Relaxed surfaces of Ba2AuO3 (Cmcm)

Miller indices refer to the conventional cell with roughly a = 13.1 Å, b = 5.9 Å, c = 11.4 Å. A slab's termination, or an adsorbate's site, needn't be the most stable one. Unless it was free, the lattice is the bulk crystal's, which may come from another functional.

A (001) slab (4 Au, 8 Ba and 12 O atoms), relaxed in r2SCAN+rVV10 with the first 12 atoms held:
24
Lattice="5.856 0 0 2.928 6.5327 0 0 0 25.5939" pbc="T T F"
O 4.3 0 10.401
Au 2.227 0 11.998
Ba 5.424 1.896 11.998
O 2.319 2.046 11.998
O 5.247 4.487 11.998
Ba 2.496 4.637 11.998
O 4.3 0 13.596
Au 0 0 14.846
Ba 2.928 1.892 14.846
O 5.856 2.036 14.846
O 2.928 4.497 14.846
Ba 5.856 4.641 14.846
O 1.747 0 8.144
Ba 2.909 1.935 9.124
Ba 5.838 4.598 9.124
Au 0.102 0 9.255
O 5.928 2.03 9.356
O 3 4.503 9.356
O 1.495 0 16.242
O 3.575 2.042 17.613
Ba 6.258 1.973 17.573
O 6.503 4.491 17.613
Ba 3.33 4.56 17.573
Au 3.618 0 17.708

A (100) slab (8 Au, 16 Ba and 24 O atoms), relaxed in r2SCAN+rVV10:
48
Lattice="5.856 0 0 0 11.3913 0 0 0 26.4249" pbc="T T F"
O 0 0 7.898
O 2.321 2.848 7.938
O 0 5.696 7.898
O 3.535 8.543 7.938
Ba 2.928 0 8.045
Ba 5.527 2.848 8.033
Ba 2.928 5.696 8.045
Ba 0.329 8.543 8.033
Au 0 0 9.923
O 4.297 1.248 9.895
O 4.297 4.448 9.895
Au 0 5.696 9.923
O 1.559 6.944 9.895
O 1.559 10.143 9.895
Au 2.239 2.848 9.971
Au 3.617 8.543 9.971
Ba 2.928 0 11.841
Ba 5.431 2.848 11.833
Ba 2.928 5.696 11.841
Ba 0.425 8.543 11.833
O 0 0 11.977
O 2.345 2.848 12.024
O 0 5.696 11.977
O 3.511 8.543 12.024
O 2.928 0 14.448
O 5.273 2.848 14.401
O 2.928 5.696 14.448
O 0.583 8.543 14.401
Ba 0 0 14.584
Ba 2.503 2.848 14.591
Ba 0 5.696 14.584
Ba 3.353 8.543 14.591
Au 2.928 0 16.502
O 1.369 1.248 16.53
Au 5.167 2.848 16.454
O 1.369 4.448 16.53
Au 2.928 5.696 16.502
O 4.487 6.944 16.53
Au 0.689 8.543 16.454
O 4.487 10.143 16.53
Ba 0 0 18.38
Ba 2.599 2.848 18.392
Ba 0 5.696 18.38
Ba 3.257 8.543 18.392
O 2.928 0 18.527
O 5.249 2.848 18.487
O 2.928 5.696 18.527
O 0.607 8.543 18.487

A (010) slab (16 Au, 32 Ba and 48 O atoms), relaxed in r2SCAN+rVV10:
96
Lattice="11.3913 0 0 0 13.0654 0 0 0 27.6957" pbc="T T F"
O 7.017 0 8.11
O 10.07 0 8.11
Au 8.543 6.533 8.772
Ba 8.543 1.868 8.871
Ba 8.543 11.197 8.871
O 8.543 4.492 9.027
O 8.543 8.573 9.027
Au 0.001 0 9.548
Au 5.694 0 9.548
Ba 5.743 4.509 9.452
Ba 11.344 4.509 9.452
Ba 5.743 8.557 9.452
Ba 11.344 8.557 9.452
O 0.057 2.042 9.644
O 5.639 2.042 9.644
O 0.057 11.023 9.644
O 5.639 11.023 9.644
Au 2.848 6.533 9.95
O 2.848 4.515 9.98
O 2.848 8.551 9.98
Ba 2.848 1.893 10.058
Ba 2.848 11.173 10.058
O 6.851 6.533 10.72
O 10.236 6.533 10.72
O 1.32 0 11.088
O 4.376 0 11.088
Au 8.543 0 11.676
O 8.543 2.051 11.811
O 8.543 11.015 11.811
Ba 8.543 4.643 11.871
Ba 8.543 8.422 11.871
O 0.041 4.492 12.253
O 5.654 4.492 12.253
Au 0.057 6.533 12.284
Au 5.638 6.533 12.284
O 0.041 8.573 12.253
O 5.654 8.573 12.253
Ba 5.743 1.867 12.411
Ba 11.344 1.867 12.411
Ba 5.743 11.198 12.411
Ba 11.344 11.198 12.411
Ba 2.848 4.632 12.813
Ba 2.848 8.434 12.813
O 2.848 2.054 13.002
O 2.848 11.012 13.002
Au 2.848 0 13.146
O 6.972 0 13.827
O 10.115 0 13.827
O 1.276 6.533 13.868
O 4.42 6.533 13.868
Au 8.543 6.533 14.55
O 8.543 4.479 14.694
O 8.543 8.586 14.694
Ba 8.543 1.901 14.883
Ba 8.543 11.165 14.883
Ba 0.047 4.666 15.285
Ba 5.648 4.666 15.285
Ba 0.047 8.4 15.285
Ba 5.648 8.4 15.285
Au 5.753 0 15.412
Au 11.334 0 15.412
O 5.737 2.04 15.443
O 11.35 2.04 15.443
O 5.737 11.025 15.443
O 11.35 11.025 15.443
Ba 2.848 1.89 15.825
Ba 2.848 11.176 15.825
O 2.848 4.482 15.885
O 2.848 8.583 15.885
Au 2.848 6.533 16.02
O 7.016 6.533 16.608
O 10.071 6.533 16.608
O 1.155 0 16.975
O 4.541 0 16.975
Ba 8.543 4.64 17.637
Ba 8.543 8.425 17.637
Au 8.543 0 17.746
O 8.543 2.018 17.715
O 8.543 11.047 17.715
O 5.752 4.49 18.052
O 11.335 4.49 18.052
Au 5.697 6.533 18.148
Au 11.39 6.533 18.148
O 5.752 8.575 18.052
O 11.335 8.575 18.052
Ba 0.048 2.024 18.244
Ba 5.648 2.024 18.244
Ba 0.048 11.041 18.244
Ba 5.648 11.041 18.244
O 2.848 2.04 18.669
O 2.848 11.025 18.669
Ba 2.848 4.664 18.824
Ba 2.848 8.401 18.824
Au 2.848 0 18.923
O 1.321 6.533 19.586
O 4.374 6.533 19.586

A (401) slab (16 Au, 32 Ba and 48 O atoms), relaxed in r2SCAN+rVV10 with the first 55 atoms held:
96
Lattice="5.856 0 0 2.928 23.7007 0 0 0 31.4982" pbc="T T F"
Au 5.155 15.488 12.212
Ba 3.36 21.486 12.464
O 2.928 6.715 12.61
O 6.465 21.527 12.609
Ba 5.856 6.754 12.748
O 7.228 13.953 12.652
Au 2.928 12.751 12.997
Ba 5.856 18.747 13.246
O 4.484 11.549 13.341
O 5.247 3.974 13.385
O 2.928 18.787 13.384
Ba 2.496 4.016 13.53
Au 6.557 10.013 13.782
Ba 2.496 16.011 14.034
O 2.928 1.239 14.18
O 4.484 8.478 14.222
O 5.247 16.052 14.179
Ba 5.856 1.279 14.318
Au 2.928 7.276 14.567
Ba 5.856 13.272 14.816
O 1.372 6.074 14.911
O 2.928 13.312 14.954
O 3.537 22.2 14.955
Ba 6.288 22.241 15.099
Au 5.155 4.538 15.352
Ba 3.36 10.536 15.604
O 6.465 10.577 15.749
O 5.856 19.465 15.75
O 1.372 3.003 15.792
Ba 2.928 19.505 15.888
Au 2.928 1.801 16.137
Ba 5.856 7.797 16.386
O 4.484 0.599 16.481
O 2.928 7.837 16.524
O 2.319 16.725 16.525
Ba 5.424 16.766 16.669
Au 3.629 22.764 16.922
Ba 2.496 5.061 17.174
O 5.247 5.102 17.318
O 5.856 13.99 17.319
O 7.412 21.228 17.362
Ba 2.928 14.03 17.458
Au 5.856 20.026 17.707
Ba 5.856 2.322 17.956
O 2.928 2.362 18.094
O 3.537 11.25 18.095
O 4.3 18.824 18.051
Ba 6.288 11.291 18.239
Au 2.227 17.289 18.492
Ba 6.288 23.286 18.744
O 5.856 8.515 18.889
O 4.3 15.753 18.932
O 3.537 23.328 18.888
Ba 2.928 8.555 19.027
Au 5.856 14.551 19.276
O 2.834 22.711 8.014
Ba 6.045 22.829 8.021
O 6.463 20.182 8.754
Ba 3.323 20.322 8.812
O 4.083 0.783 9.504
O 2.956 17.509 9.514
Ba 5.876 17.647 9.59
Au 8.728 23.504 9.871
O 4.521 22.394 10.173
O 5.264 14.837 10.288
Ba 2.598 14.949 10.362
Au 6.568 20.835 10.679
O 2.919 12.158 11.064
O 4.506 19.316 11.066
Ba 5.843 12.27 11.167
Au 2.935 18.154 11.433
Ba 3.008 0.361 11.654
O 6.458 9.425 11.85
O 7.211 16.968 11.763
O 5.877 0.378 11.866
Ba 3.261 9.5 11.924
Ba 2.966 20.591 19.492
Ba 5.418 5.945 19.688
O 2.201 5.977 19.663
O 7.421 13.37 19.676
O 5.867 20.574 19.667
Au 3.621 11.842 20.047
Ba 5.529 17.868 20.298
O 1.526 10.349 20.51
O 2.345 17.826 20.457
Au 5.855 9.128 20.847
Ba 2.921 15.181 21.068
O 5.84 15.124 21.23
O 4.366 7.849 21.283
Au 2.146 6.544 21.619
Ba 6.169 12.5 21.874
O 3.514 12.422 22.004
Ba 2.918 9.827 22.608
O 5.819 9.766 22.789
O 2.17 7.338 23.483
Ba 5.563 7.389 23.568

A (001) slab (8 Au, 16 Ba and 24 O atoms), relaxed in r2SCAN+rVV10:
48
Lattice="7.1589 0 0 2.3686 10.6876 0 0 0 27.1913" pbc="T T F"
Ba 6.244 6.766 7.931
Au 3.335 8.663 7.922
O 8.534 8.05 8.036
O 5.348 9.083 8
Ba 7.614 10.327 8.009
O 6.344 1.561 9.509
O 4.236 6.708 9.478
O 6.713 6.01 10.491
Ba 1.929 7.106 10.59
Au 7.084 0.089 10.713
Au 4.823 5.259 10.698
O 7.588 9.95 10.657
Ba 7.774 3.32 10.805
Ba 5.226 8.856 10.751
O 1.789 0.872 10.919
Ba 4.19 1.884 10.939
O 2.961 4.474 10.908
O 2.919 9.301 11.903
O 5.466 3.886 12.014
Ba 6.654 5.7 13.547
Au 3.842 7.371 13.531
O 5.679 8.275 13.527
Ba 7.984 9.505 13.529
Ba 1.891 0.356 13.644
O 4.333 1.277 13.603
O 1.937 6.621 13.588
Au 6.237 2.027 13.661
O 0.915 2.932 13.664
Ba 3.22 4.162 13.662
O 3.07 9.23 15.177
O 5.314 3.957 15.288
O 6.553 6.216 16.272
Ba 1.795 7.228 16.252
O 7.725 9.817 16.284
Ba 7.621 3.512 16.44
Ba 5.378 8.664 16.387
O 2.824 4.606 16.534
Au 4.689 5.433 16.479
Au 2.428 10.603 16.493
Ba 4.324 1.763 16.602
O 1.95 0.666 16.7
O 6.632 1.364 17.713
O 3.949 6.905 17.683
O 3.77 2.707 19.156
O 7.743 3.739 19.192
Ba 2.851 4.983 19.182
Ba 1.48 1.422 19.26
Au 5.73 3.319 19.269
